Relaxed surfaces of MnV2O6 (C2/m)

Miller indices refer to the conventional cell with roughly a = 9.3 Å, b = 3.5 Å, c = 6.8 Å, beta = 112.7°. A slab's termination, or an adsorbate's site, needn't be the most stable one. Unless it was free, the lattice is the bulk crystal's, which may come from another functional.

A (201) slab with OH added as an adsorbate (HMn6O37V12, net moment 29 μB), relaxed in r2SCAN+U with the first 16 atoms held:
56
Lattice="7.011 0 0 -1.7528 9.5702 0 0 0 24.0727" pbc="T T F"
O -0.007 9.083 6.051
O 3.5 9.084 6.051
O 1.746 4.299 7.233
O 5.253 4.299 7.231
O -0.006 6.369 7.444
O 3.499 6.369 7.444
V -0.006 8.553 7.529
V 3.499 8.554 7.529
V 1.746 5.85 7.844
V 5.251 5.85 7.844
O 1.746 7.955 7.768
O 5.252 7.954 7.77
Mn 1.746 2.51 8.237
Mn 5.252 2.51 8.235
O 1.744 0.476 8.505
O 5.25 0.476 8.506
O 3.502 2.847 9.238
O -0.009 2.905 9.226
O 1.737 5.614 9.51
O 5.261 5.616 9.508
O 3.502 7.9 9.973
O -0.018 7.928 10.186
O 0.002 0.438 10.544
V 3.505 9.432 10.596
O 3.479 0.38 10.677
Mn 0.008 5.992 10.781
Mn 3.492 6.033 10.76
V -0.029 9.475 10.758
V -0.009 2.591 10.945
O 1.745 2.092 10.99
O 5.253 2.07 10.99
V 3.503 2.608 10.984
O 3.507 4.16 11.543
O -0.008 4.118 11.589
O 1.764 6.438 12.061
O 5.253 6.399 12.055
O 3.596 9.126 12.281
O -0.14 9.323 12.521
O 0.016 1.956 13.09
O 3.505 2.045 13.051
Mn 6.973 0.057 13.549
Mn 3.75 0.051 13.554
V 1.759 6.201 13.719
V 5.271 6.209 13.704
O 1.757 4.116 13.797
O 5.27 4.103 13.795
V 0.007 3.501 14.035
V 3.513 3.513 14.039
O -0.006 5.68 14.115
O 3.53 5.709 14.13
O 5.325 7.809 14.264
O 1.725 7.73 14.361
O 5.523 0.393 14.74
O 0.023 3.018 15.524
O 3.5 2.98 15.516
H 3.834 9.416 15.532

A (201) slab with O added as an adsorbate (Mn6O37V12, net moment 28 μB), relaxed in r2SCAN+U with the first 16 atoms held:
55
Lattice="7.011 0 0 -1.7528 9.5702 0 0 0 24.0727" pbc="T T F"
O -0.007 9.083 6.051
O 3.5 9.084 6.051
O 1.746 4.299 7.233
O 5.253 4.299 7.231
O -0.006 6.369 7.444
O 3.499 6.369 7.444
V -0.006 8.553 7.529
V 3.499 8.554 7.529
V 1.746 5.85 7.844
V 5.251 5.85 7.844
O 1.746 7.955 7.768
O 5.252 7.954 7.77
Mn 1.746 2.51 8.237
Mn 5.252 2.51 8.235
O 1.744 0.476 8.505
O 5.25 0.476 8.506
O -0.009 2.876 9.24
O 3.501 2.877 9.246
O 1.758 5.615 9.51
O 5.24 5.613 9.51
O -0.005 7.892 9.946
O 3.496 7.944 10.302
O -0.028 0.409 10.645
O 3.521 0.418 10.642
V -0.008 9.42 10.579
Mn -0.004 6.018 10.763
Mn 3.5 5.991 10.792
V 3.497 9.49 10.877
O 1.746 2.053 10.986
O 5.254 2.096 11.032
V 0.003 2.596 10.967
V 3.494 2.587 10.97
O 0.017 4.133 11.573
O 3.476 4.123 11.589
O 1.722 6.405 12.066
O 5.281 6.4 12.052
O 0.002 9.065 12.246
O 3.496 9.393 12.644
O 0.025 2.004 13.102
O 3.472 1.997 13.104
Mn 0.217 0.115 13.589
Mn 3.278 0.106 13.596
V 1.745 6.239 13.723
V 5.258 6.244 13.712
O 1.747 4.139 13.84
O 5.252 4.112 13.784
V -0.007 3.532 14.06
V 3.499 3.528 14.053
O -0.012 5.721 14.145
O 3.509 5.734 14.121
O 1.744 7.82 14.273
O 5.255 7.828 14.253
O 1.745 0.407 14.55
O -0.031 3.03 15.542
O 3.522 3.033 15.538

A (201) slab with O added as an adsorbate (Mn6O37V12, net moment 30 μB), relaxed in r2SCAN+U with the first 16 atoms held:
55
Lattice="7.011 0 0 -1.7528 9.5702 0 0 0 24.0727" pbc="T T F"
O -0.007 9.083 6.051
O 3.5 9.084 6.051
O 1.746 4.299 7.233
O 5.253 4.299 7.231
O -0.006 6.369 7.444
O 3.499 6.369 7.444
V -0.006 8.553 7.529
V 3.499 8.554 7.529
V 1.746 5.85 7.844
V 5.251 5.85 7.844
O 1.746 7.955 7.768
O 5.252 7.954 7.77
Mn 1.746 2.51 8.237
Mn 5.252 2.51 8.235
O 1.744 0.476 8.505
O 5.25 0.476 8.506
O -0.007 2.844 9.241
O 3.5 2.904 9.227
O 1.755 5.613 9.507
O 5.241 5.611 9.508
O 0.002 7.893 9.96
O 3.49 7.919 10.161
O 3.513 0.437 10.545
V 0.005 9.423 10.594
O -0.023 0.379 10.66
V 3.486 9.465 10.735
Mn -0.015 6.029 10.758
Mn 3.511 5.986 10.786
V 3.495 2.585 10.94
O 1.749 2.061 10.991
O 5.25 2.09 11.01
V -0.003 2.604 10.986
O 0.003 4.157 11.545
O 3.49 4.108 11.591
O 1.747 6.401 12.053
O 5.262 6.432 12.057
O 0.093 9.104 12.27
O 3.396 9.307 12.499
O 3.501 1.942 13.125
O 0.014 2.042 13.063
Mn 0.246 0.051 13.536
Mn 3.506 0.059 13.526
V 1.754 6.222 13.704
V 5.258 6.209 13.718
O 1.763 4.107 13.796
O 5.25 4.11 13.795
V 0.003 3.522 14.043
V 3.504 3.514 14.054
O 0.016 5.702 14.121
O 3.492 5.701 14.122
O 1.77 7.825 14.248
O 5.256 7.74 14.345
O 2.091 0.439 14.741
O -0.006 2.997 15.52
O 3.515 3.052 15.547

A (201) slab with O added as an adsorbate (Mn6O37V12, net moment 30 μB), relaxed in r2SCAN+U with the first 16 atoms held:
55
Lattice="7.011 0 0 -1.7528 9.5702 0 0 0 24.0727" pbc="T T F"
O -0.007 9.083 6.051
O 3.5 9.084 6.051
O 1.746 4.299 7.233
O 5.253 4.299 7.231
O -0.006 6.369 7.444
O 3.499 6.369 7.444
V -0.006 8.553 7.529
V 3.499 8.554 7.529
V 1.746 5.85 7.844
V 5.251 5.85 7.844
O 1.746 7.955 7.768
O 5.252 7.954 7.77
Mn 1.746 2.51 8.237
Mn 5.252 2.51 8.235
O 1.744 0.476 8.505
O 5.25 0.476 8.506
O -0.01 2.873 9.222
O 3.502 2.875 9.204
O 1.743 5.631 9.513
O 5.255 5.624 9.508
O -0.004 7.9 10.031
O 3.498 7.912 10.027
O -0.008 0.399 10.61
O 3.498 0.405 10.567
V 0 9.444 10.61
V 3.491 9.454 10.614
Mn -0.003 6.017 10.797
Mn 3.498 6.052 10.786
V 3.499 2.64 10.948
O 1.75 2.085 10.953
O 5.248 2.094 10.977
V -0.002 2.599 10.957
O 3.486 4.186 11.514
O 0.009 4.134 11.562
O 1.743 6.4 12.142
O 5.259 6.394 12.087
O 0.024 9.182 12.353
O 3.465 9.194 12.359
O 3.469 2.088 12.976
O 0.02 1.964 13.057
Mn 5.253 9.495 13.335
Mn 3.494 0.14 13.351
O 5.263 4.004 13.763
O 1.741 4.086 13.802
V 1.745 6.023 13.779
V 5.261 6.156 13.751
V -0.024 3.436 14.043
V 3.525 3.492 14.05
O -0.043 5.594 14.18
O 3.539 5.578 14.182
O 5.245 7.709 14.346
O 1.755 7.553 14.537
O 1.742 8.751 15.141
O -0.012 2.905 15.52
O 3.512 2.881 15.497

A (201) slab with O2H added as an adsorbate (HMn6O38V12, net moment 29 μB), relaxed in r2SCAN+U with the first 16 atoms held:
57
Lattice="7.011 0 0 -1.7528 9.5702 0 0 0 24.0727" pbc="T T F"
O -0.007 9.083 6.051
O 3.5 9.084 6.051
O 1.746 4.299 7.233
O 5.253 4.299 7.231
O -0.006 6.369 7.444
O 3.499 6.369 7.444
V -0.006 8.553 7.529
V 3.499 8.554 7.529
V 1.746 5.85 7.844
V 5.251 5.85 7.844
O 1.746 7.955 7.768
O 5.252 7.954 7.77
Mn 1.746 2.51 8.237
Mn 5.252 2.51 8.235
O 1.744 0.476 8.505
O 5.25 0.476 8.506
O 0 2.866 9.235
O 3.494 2.89 9.226
O 1.752 5.615 9.508
O 5.244 5.617 9.51
O -0.007 7.896 9.989
O 3.501 7.928 10.146
O -0.016 0.399 10.632
O 3.502 0.421 10.58
V -0.005 9.428 10.604
V 3.49 9.472 10.725
Mn -0.013 6.022 10.772
Mn 3.504 6.009 10.781
O 1.75 2.089 11.004
O 5.251 2.081 10.965
V -0.005 2.604 10.973
V 3.501 2.601 10.952
O -0.027 4.147 11.559
O 3.523 4.135 11.573
O 1.739 6.41 12.046
O 5.264 6.413 12.073
O 0.029 9.138 12.302
O 3.447 9.299 12.489
O -0.037 2.019 13.05
O 3.552 2 13.063
Mn 0.109 0.016 13.51
Mn 3.453 0.042 13.507
O 1.753 4.068 13.74
V 1.753 6.203 13.702
V 5.258 6.18 13.731
O 5.254 4.097 13.866
V 0.009 3.489 14.035
V 3.494 3.497 14.027
O 3.486 5.65 14.112
O 0.017 5.685 14.129
O 1.808 7.769 14.284
O 5.208 7.716 14.355
O 1.89 0.43 14.623
O 0.072 2.949 15.514
O 3.418 2.963 15.52
O 2.1 0.587 15.993
H 2.314 1.546 16.05

A (201) slab with O2H added as an adsorbate (HMn6O38V12, net moment 29 μB), relaxed in r2SCAN+U with the first 16 atoms held:
57
Lattice="7.011 0 0 -1.7528 9.5702 0 0 0 24.0727" pbc="T T F"
O -0.007 9.083 6.051
O 3.5 9.084 6.051
O 1.746 4.299 7.233
O 5.253 4.299 7.231
O -0.006 6.369 7.444
O 3.499 6.369 7.444
V -0.006 8.553 7.529
V 3.499 8.554 7.529
V 1.746 5.85 7.844
V 5.251 5.85 7.844
O 1.746 7.955 7.768
O 5.252 7.954 7.77
Mn 1.746 2.51 8.237
Mn 5.252 2.51 8.235
O 1.744 0.476 8.505
O 5.25 0.476 8.506
O -0.002 2.905 9.222
O 3.495 2.851 9.228
O 1.744 5.614 9.508
O 5.248 5.612 9.504
O -0.025 7.91 10.062
O 3.51 7.94 10.116
O -0.009 0.44 10.569
O 3.501 0.388 10.669
V -0.026 9.444 10.669
V 3.507 9.482 10.699
Mn -0.005 6 10.768
Mn 3.484 6.035 10.763
V -0.006 2.595 10.939
O 1.745 2.087 10.994
O 5.252 2.087 10.968
V 3.496 2.616 10.971
O 3.498 4.168 11.534
O -0.022 4.12 11.579
O 1.72 6.448 12.03
O 5.258 6.383 12.022
O -0.081 9.207 12.389
O 3.58 9.304 12.461
O 3.52 2.069 13.019
O -0.023 1.96 13.118
Mn 3.436 0.027 13.449
Mn 6.981 0.034 13.585
O 1.715 4.091 13.723
V 1.725 6.203 13.691
V 5.232 6.178 13.676
O 5.253 4.096 13.812
V -0.009 3.498 14.029
V 3.484 3.545 13.992
O 3.476 5.629 14.066
O -0.028 5.721 14.109
O 5.068 7.735 14.235
O 1.802 7.724 14.324
O 0.886 0.221 15.217
O 2.2 0.688 15.173
H 2.171 1.628 15.457
O 0.059 3.035 15.529
O 3.414 3.01 15.485

A (201) slab with OH added as an adsorbate (HMn6O37V12, net moment 29 μB), relaxed in r2SCAN+U with the first 16 atoms held:
56
Lattice="7.011 0 0 -1.7528 9.5702 0 0 0 24.0727" pbc="T T F"
O -0.007 9.083 6.051
O 3.5 9.084 6.051
O 1.746 4.299 7.233
O 5.253 4.299 7.231
O -0.006 6.369 7.444
O 3.499 6.369 7.444
V -0.006 8.553 7.529
V 3.499 8.554 7.529
V 1.746 5.85 7.844
V 5.251 5.85 7.844
O 1.746 7.955 7.768
O 5.252 7.954 7.77
Mn 1.746 2.51 8.237
Mn 5.252 2.51 8.235
O 1.744 0.476 8.505
O 5.25 0.476 8.506
O -0.004 2.859 9.169
O 3.497 2.854 9.179
O 1.746 5.642 9.516
O 5.256 5.634 9.482
O 0.03 7.922 10.037
O 3.46 7.925 10.037
V 0.003 9.488 10.523
V 3.483 9.493 10.52
O -0.009 0.37 10.605
O 3.496 0.409 10.6
O 1.744 2.1 10.882
O 5.253 2.101 10.881
V -0.007 2.629 10.915
V 3.498 2.638 10.933
Mn 0.12 6.085 10.91
Mn 3.375 6.102 10.92
O -0.006 4.157 11.507
O 3.497 4.18 11.491
O 5.269 6.488 11.925
O 1.739 6.42 12.228
O -0.023 9.321 12.367
O 3.504 9.329 12.366
O -0.004 1.954 12.908
O 3.495 2.061 12.947
Mn 6.998 0.025 13.045
Mn 3.493 0.107 13.317
O 5.273 4.059 13.588
V 5.254 6.338 13.596
O 1.723 4.062 13.665
V -0.008 3.521 13.894
V 3.503 3.594 13.906
O 3.606 5.748 13.988
O -0.119 5.781 14.035
V 1.727 6.378 14.045
O 5.231 7.994 14.05
O 1.734 8.005 14.358
O -0.029 2.996 15.376
O 3.516 3.1 15.402
O 1.777 5.818 15.756
H 1.83 4.895 16.035

A (201) slab with OH added as an adsorbate (HMn6O37V12, net moment 29 μB), relaxed in r2SCAN+U with the first 16 atoms held:
56
Lattice="7.011 0 0 -1.7528 9.5702 0 0 0 24.0727" pbc="T T F"
O -0.007 9.083 6.051
O 3.5 9.084 6.051
O 1.746 4.299 7.233
O 5.253 4.299 7.231
O -0.006 6.369 7.444
O 3.499 6.369 7.444
V -0.006 8.553 7.529
V 3.499 8.554 7.529
V 1.746 5.85 7.844
V 5.251 5.85 7.844
O 1.746 7.955 7.768
O 5.252 7.954 7.77
Mn 1.746 2.51 8.237
Mn 5.252 2.51 8.235
O 1.744 0.476 8.505
O 5.25 0.476 8.506
O -0.003 2.849 9.186
O 3.496 2.846 9.171
O 1.743 5.641 9.511
O 5.25 5.635 9.489
O 0.002 7.922 10.028
O 3.483 7.924 10.019
V -0.018 9.483 10.529
V 3.512 9.487 10.516
O -0.003 0.386 10.575
O 3.499 0.382 10.617
O 1.744 2.101 10.902
O 5.252 2.086 10.877
V -0.012 2.623 10.94
V 3.498 2.631 10.922
Mn 0.045 6.086 10.899
Mn 3.396 6.087 10.887
O -0.041 4.163 11.497
O 3.51 4.165 11.496
O 5.213 6.544 11.953
O 1.71 6.406 12.161
O 3.508 9.312 12.35
O 0.006 9.311 12.365
O 3.516 1.972 12.896
Mn 3.518 0.041 13.014
O -0.032 2.036 12.984
Mn 0.001 0.043 13.371
O 1.761 4.032 13.641
O 5.216 4.107 13.647
V 5.262 6.275 13.622
V 3.479 3.526 13.911
V -0.009 3.585 13.91
O -0.065 5.7 13.903
V 1.799 6.405 13.949
O 3.539 5.754 14.001
O 1.811 8.106 14.124
O 5.284 7.822 14.269
O 3.491 2.971 15.379
O -0.009 3.154 15.428
O 1.608 5.996 15.688
H 1.118 5.263 16.079

A (201) slab with OH added as an adsorbate (HMn6O37V12, net moment 29 μB), relaxed in r2SCAN+U with the first 16 atoms held:
56
Lattice="7.011 0 0 -1.7528 9.5702 0 0 0 24.0727" pbc="T T F"
O -0.007 9.083 6.051
O 3.5 9.084 6.051
O 1.746 4.299 7.233
O 5.253 4.299 7.231
O -0.006 6.369 7.444
O 3.499 6.369 7.444
V -0.006 8.553 7.529
V 3.499 8.554 7.529
V 1.746 5.85 7.844
V 5.251 5.85 7.844
O 1.746 7.955 7.768
O 5.252 7.954 7.77
Mn 1.746 2.51 8.237
Mn 5.252 2.51 8.235
O 1.744 0.476 8.505
O 5.25 0.476 8.506
O -0.017 2.885 9.197
O 3.483 2.863 9.18
O 1.701 5.633 9.502
O 5.446 5.649 9.498
O 3.449 7.913 10.017
O -0.019 7.871 10.088
O -0.041 0.427 10.534
O 3.447 0.426 10.572
V -0.054 9.467 10.589
V 3.461 9.471 10.55
O 1.691 2.14 10.944
O 5.215 2.126 10.919
V -0.061 2.666 10.931
V 3.45 2.658 10.929
Mn -0.051 6.086 10.873
Mn 3.153 6.175 11.046
O 3.441 4.21 11.46
O -0.107 4.251 11.461
O 5.158 6.57 11.961
O 1.36 6.457 12.068
O -0.088 9.281 12.32
O 3.453 9.25 12.3
O -0.122 2.082 12.986
O 3.426 2.087 12.972
Mn 3.448 0.096 13.24
Mn 6.924 0.061 13.323
O 1.587 4.124 13.649
V 5.104 6.307 13.621
O 5.098 4.169 13.672
O 3.35 5.786 13.819
V -0.153 3.6 13.941
V 3.34 3.613 13.909
O -0.229 5.739 14.044
V 1.559 6.32 14.083
O 5.106 7.842 14.283
O 1.624 7.951 14.28
O -0.129 3.128 15.446
O 3.321 3.149 15.414
O 1.616 5.874 15.804
H 1.444 4.96 16.076

A (201) slab with O added as an adsorbate (Mn6O37V12, net moment 28 μB), relaxed in r2SCAN+U with the first 16 atoms held:
55
Lattice="7.011 0 0 -1.7528 9.5702 0 0 0 24.0727" pbc="T T F"
O -0.007 9.083 6.051
O 3.5 9.084 6.051
O 1.746 4.299 7.233
O 5.253 4.299 7.231
O -0.006 6.369 7.444
O 3.499 6.369 7.444
V -0.006 8.553 7.529
V 3.499 8.554 7.529
V 1.746 5.85 7.844
V 5.251 5.85 7.844
O 1.746 7.955 7.768
O 5.252 7.954 7.77
Mn 1.746 2.51 8.237
Mn 5.252 2.51 8.235
O 1.744 0.476 8.505
O 5.25 0.476 8.506
O -0.003 2.864 9.189
O 3.493 2.858 9.173
O 1.751 5.633 9.509
O 5.253 5.641 9.496
O -0.004 7.917 10.033
O 3.503 7.917 10.022
V -0.023 9.481 10.523
V 3.506 9.478 10.531
O -0.011 0.385 10.569
O 3.486 0.381 10.596
O 1.742 2.111 10.908
O 5.251 2.072 10.865
V -0.01 2.623 10.94
V 3.506 2.627 10.923
Mn 0.109 6.066 10.873
Mn 3.47 6.08 10.9
O -0.039 4.158 11.518
O 3.555 4.156 11.512
O 5.315 6.491 12.022
O 1.795 6.409 12.126
O 3.466 9.275 12.35
O -0.027 9.324 12.354
O 3.538 1.975 12.889
Mn 3.47 0.055 13.039
O -0.062 1.975 12.962
Mn 5.219 9.554 13.381
O 1.732 3.947 13.649
O 5.285 4.11 13.744
V 5.234 6.226 13.685
V 3.481 3.523 13.923
O 3.525 5.641 13.924
V 1.653 6.419 13.919
V 0.01 3.45 13.97
O -0.019 5.786 14.127
O 1.638 8.128 14.131
O 5.16 7.774 14.317
O 0.013 2.879 15.434
O 3.494 2.934 15.373
O 2.178 5.962 15.544

A (201) slab with O added as an adsorbate (Mn6O37V12, net moment 28 μB), relaxed in r2SCAN+U with the first 16 atoms held:
55
Lattice="7.011 0 0 -1.7528 9.5702 0 0 0 24.0727" pbc="T T F"
O -0.007 9.083 6.051
O 3.5 9.084 6.051
O 1.746 4.299 7.233
O 5.253 4.299 7.231
O -0.006 6.369 7.444
O 3.499 6.369 7.444
V -0.006 8.553 7.529
V 3.499 8.554 7.529
V 1.746 5.85 7.844
V 5.251 5.85 7.844
O 1.746 7.955 7.768
O 5.252 7.954 7.77
Mn 1.746 2.51 8.237
Mn 5.252 2.51 8.235
O 1.744 0.476 8.505
O 5.25 0.476 8.506
O -0.003 2.912 9.207
O 3.519 2.873 9.207
O 1.78 5.599 9.48
O 5.073 5.654 9.501
O 0.097 7.892 10.136
O 3.532 7.902 10.067
O 0.028 0.435 10.533
O 3.547 0.471 10.57
V 0.038 9.51 10.601
V 3.549 9.491 10.589
Mn 3.488 6.107 10.799
O 1.774 2.143 10.896
O 5.307 2.218 10.975
V 0.059 2.742 10.956
V 3.55 2.693 10.96
Mn 0.288 6.227 11.119
O 0.162 4.322 11.477
O 3.506 4.283 11.462
O 1.971 6.527 11.818
O 5.406 6.492 11.984
O 0.025 9.32 12.325
O 3.561 9.328 12.317
O 3.491 2.105 12.95
O 0.115 2.131 12.956
Mn 0.041 0.133 13.334
Mn 3.547 0.072 13.33
O 5.336 4.076 13.588
V 5.345 6.328 13.693
O 1.83 4.239 13.843
V 0.06 3.615 13.991
V 3.598 3.607 13.976
O -0.015 5.751 14.134
O 3.702 5.738 14.159
O 1.823 7.908 14.241
O 5.326 7.899 14.239
V 1.853 6.223 14.526
O -0.013 3.032 15.445
O 3.673 3.019 15.426
O 1.836 6.068 16.085

A (201) slab with O added as an adsorbate (Mn6O37V12, net moment 28 μB), relaxed in r2SCAN+U with the first 16 atoms held:
55
Lattice="7.011 0 0 -1.7528 9.5702 0 0 0 24.0727" pbc="T T F"
O -0.007 9.083 6.051
O 3.5 9.084 6.051
O 1.746 4.299 7.233
O 5.253 4.299 7.231
O -0.006 6.369 7.444
O 3.499 6.369 7.444
V -0.006 8.553 7.529
V 3.499 8.554 7.529
V 1.746 5.85 7.844
V 5.251 5.85 7.844
O 1.746 7.955 7.768
O 5.252 7.954 7.77
Mn 1.746 2.51 8.237
Mn 5.252 2.51 8.235
O 1.744 0.476 8.505
O 5.25 0.476 8.506
O -0.01 2.881 9.164
O 3.501 2.874 9.178
O 5.064 5.644 9.48
O 1.936 5.651 9.527
O -0.003 7.898 10.06
O 3.5 7.877 10.052
O -0.013 0.437 10.531
O 3.501 0.434 10.551
V -0.007 9.475 10.562
V 3.502 9.482 10.58
Mn 3.439 6.119 10.818
O 1.747 2.155 10.894
O 5.244 2.15 10.923
V -0.01 2.678 10.92
V 3.491 2.689 10.929
Mn 0.296 6.201 11.132
O -0.01 4.241 11.435
O 3.479 4.296 11.398
O 2.148 6.535 11.913
O 4.929 6.503 11.926
O -0.024 9.287 12.305
O 3.514 9.298 12.301
O 0.022 2.109 12.946
O 3.463 2.115 12.925
Mn 0.001 0.104 13.305
Mn 3.492 0.078 13.293
O 5.224 4.134 13.595
V 5.147 6.296 13.643
O 1.759 4.224 13.739
O -0.081 5.812 13.766
V -0.017 3.642 13.893
V 3.494 3.592 13.976
O 5.232 7.855 14.204
O 3.594 5.73 14.293
O 1.737 7.949 14.267
V 1.715 6.257 14.425
O 3.539 2.985 15.419
O -0.07 3.146 15.378
O 1.503 6.002 15.959

A (201) slab with O added as an adsorbate (Mn6O37V12, net moment 28 μB), relaxed in r2SCAN+U with the first 16 atoms held:
55
Lattice="7.011 0 0 -1.7528 9.5702 0 0 0 24.0727" pbc="T T F"
O -0.007 9.083 6.051
O 3.5 9.084 6.051
O 1.746 4.299 7.233
O 5.253 4.299 7.231
O -0.006 6.369 7.444
O 3.499 6.369 7.444
V -0.006 8.553 7.529
V 3.499 8.554 7.529
V 1.746 5.85 7.844
V 5.251 5.85 7.844
O 1.746 7.955 7.768
O 5.252 7.954 7.77
Mn 1.746 2.51 8.237
Mn 5.252 2.51 8.235
O 1.744 0.476 8.505
O 5.25 0.476 8.506
O -0.003 2.859 9.177
O 3.515 2.853 9.182
O 1.798 5.624 9.493
O 5.074 5.647 9.49
O 0.022 7.921 10.041
O 3.532 7.914 10.058
V 0.013 9.494 10.517
V 3.542 9.49 10.541
O 0.02 0.407 10.566
O 3.537 0.398 10.586
Mn 3.507 6.085 10.849
O 1.78 2.117 10.869
O 5.286 2.138 10.919
V 0.036 2.672 10.937
V 3.535 2.657 10.931
Mn 0.325 6.192 11.079
O 0.066 4.222 11.463
O 3.531 4.217 11.476
O 2.133 6.504 11.938
O 5.306 6.525 11.977
O 0.041 9.311 12.338
O 3.546 9.362 12.35
O 3.511 1.989 12.905
O 0.119 2.084 12.95
Mn 1.786 9.566 13.06
Mn 0.055 0.097 13.356
O 5.338 4.037 13.592
V 5.343 6.322 13.657
O 1.87 4.206 13.752
V 3.608 3.542 13.929
V 0.088 3.601 13.929
O 0.036 5.738 13.935
O 3.723 5.707 14.139
O 1.804 8.036 14.07
V 1.884 6.267 14.265
O 5.345 7.879 14.256
O 3.646 2.959 15.38
O 0.054 3.072 15.404
O 1.814 6.168 15.826

A (201) slab with O added as an adsorbate (Mn6O37V12, net moment 28 μB), relaxed in r2SCAN+U with the first 16 atoms held:
55
Lattice="7.011 0 0 -1.7528 9.5702 0 0 0 24.0727" pbc="T T F"
O -0.007 9.083 6.051
O 3.5 9.084 6.051
O 1.746 4.299 7.233
O 5.253 4.299 7.231
O -0.006 6.369 7.444
O 3.499 6.369 7.444
V -0.006 8.553 7.529
V 3.499 8.554 7.529
V 1.746 5.85 7.844
V 5.251 5.85 7.844
O 1.746 7.955 7.768
O 5.252 7.954 7.77
Mn 1.746 2.51 8.237
Mn 5.252 2.51 8.235
O 1.744 0.476 8.505
O 5.25 0.476 8.506
O 3.517 2.848 9.174
O -0.005 2.859 9.162
O 1.793 5.617 9.492
O 5.075 5.641 9.486
O 0.032 7.938 10.077
O 3.539 7.922 10.09
V 0.028 9.531 10.491
V 3.533 9.519 10.518
O 0.04 0.417 10.694
O 3.523 0.409 10.677
O 1.783 2.148 10.841
Mn 3.489 6.096 10.835
O 5.283 2.152 10.897
V 0.036 2.68 10.922
V 3.535 2.673 10.931
Mn 0.33 6.189 11.049
O 0.073 4.223 11.476
O 3.532 4.239 11.464
O 2.12 6.505 11.931
O 5.331 6.492 11.937
O 0.041 9.402 12.468
O 3.553 9.465 12.48
O 3.495 2.041 12.905
O 0.123 2.057 12.911
Mn 3.544 0.046 13.092
Mn 0.057 0.115 13.071
O 5.342 4.01 13.566
V 5.346 6.404 13.613
O 1.855 4.246 13.742
V 0.078 3.608 13.906
V 3.604 3.574 13.92
O -0.01 5.786 13.978
O 3.76 5.77 14.122
O 1.807 8.034 14.071
O 5.326 8.039 14.052
V 1.879 6.297 14.271
O 3.636 3.007 15.377
O 0.05 3.071 15.374
O 1.839 6.158 15.831

A (201) slab with O added as an adsorbate (Mn6O37V12, net moment 28 μB), relaxed in r2SCAN+U with the first 16 atoms held:
55
Lattice="7.011 0 0 -1.7528 9.5702 0 0 0 24.0727" pbc="T T F"
O -0.007 9.083 6.051
O 3.5 9.084 6.051
O 1.746 4.299 7.233
O 5.253 4.299 7.231
O -0.006 6.369 7.444
O 3.499 6.369 7.444
V -0.006 8.553 7.529
V 3.499 8.554 7.529
V 1.746 5.85 7.844
V 5.251 5.85 7.844
O 1.746 7.955 7.768
O 5.252 7.954 7.77
Mn 1.746 2.51 8.237
Mn 5.252 2.51 8.235
O 1.744 0.476 8.505
O 5.25 0.476 8.506
O -0.023 2.85 9.171
O 3.496 2.858 9.17
O 1.708 5.616 9.491
O 5.421 5.646 9.487
O -0.039 7.92 10.07
O 3.448 7.94 10.104
V -0.045 9.519 10.51
V 3.457 9.533 10.5
O -0.072 0.415 10.695
O 3.483 0.423 10.676
O 1.703 2.115 10.834
Mn 0 6.111 10.836
O 5.219 2.187 10.909
V -0.051 2.688 10.927
V 3.443 2.666 10.929
Mn 3.16 6.171 11.051
O 3.382 4.207 11.494
O -0.028 4.255 11.452
O 1.372 6.511 11.931
O 5.166 6.488 11.938
O -0.065 9.419 12.46
O 3.445 9.45 12.487
O 3.368 2.027 12.918
O 0.003 2.073 12.898
Mn 3.433 0.041 13.099
Mn 6.954 0.124 13.064
O 5.148 4.007 13.558
V 5.15 6.41 13.615
O 1.637 4.249 13.747
V -0.124 3.607 13.931
V 3.405 3.577 13.897
O 3.502 5.8 13.984
O -0.273 5.76 14.123
O 1.68 8.034 14.08
O 5.173 8.045 14.05
V 1.618 6.296 14.272
O -0.16 3.026 15.382
O 3.436 3.052 15.369
O 1.647 6.154 15.832

A (201) slab with O added as an adsorbate (Mn6O37V12, net moment 28 μB), relaxed in r2SCAN+U with the first 16 atoms held:
55
Lattice="7.011 0 0 -1.7528 9.5702 0 0 0 24.0727" pbc="T T F"
O -0.007 9.083 6.051
O 3.5 9.084 6.051
O 1.746 4.299 7.233
O 5.253 4.299 7.231
O -0.006 6.369 7.444
O 3.499 6.369 7.444
V -0.006 8.553 7.529
V 3.499 8.554 7.529
V 1.746 5.85 7.844
V 5.251 5.85 7.844
O 1.746 7.955 7.768
O 5.252 7.954 7.77
Mn 1.746 2.51 8.237
Mn 5.252 2.51 8.235
O 1.744 0.476 8.505
O 5.25 0.476 8.506
O -0.022 2.858 9.188
O 3.497 2.862 9.177
O 1.708 5.619 9.492
O 5.418 5.65 9.492
O -0.04 7.915 10.042
O 3.462 7.915 10.06
V -0.058 9.493 10.534
V 3.47 9.485 10.527
O -0.046 0.404 10.568
O 3.464 0.401 10.583
Mn -0.018 6.103 10.847
O 1.705 2.109 10.866
O 5.224 2.143 10.924
V 3.452 2.648 10.927
V -0.048 2.677 10.944
Mn 3.17 6.162 11.082
O -0.045 4.249 11.455
O 3.4 4.182 11.505
O 1.364 6.509 11.936
O 5.179 6.519 11.976
O -0.058 9.334 12.334
O 3.445 9.331 12.354
O 3.391 1.967 12.917
O -0.007 2.098 12.94
Mn 1.69 9.553 13.07
Mn 6.952 0.11 13.349
O 5.133 4.024 13.601
V 5.149 6.328 13.656
O 1.646 4.205 13.757
V 3.401 3.534 13.9
V -0.121 3.591 13.965
O 3.46 5.748 13.952
O -0.235 5.698 14.125
O 1.682 8.028 14.08
O 5.165 7.887 14.247
V 1.621 6.257 14.268
O -0.155 3.008 15.42
O 3.427 2.997 15.37
O 1.665 6.156 15.83
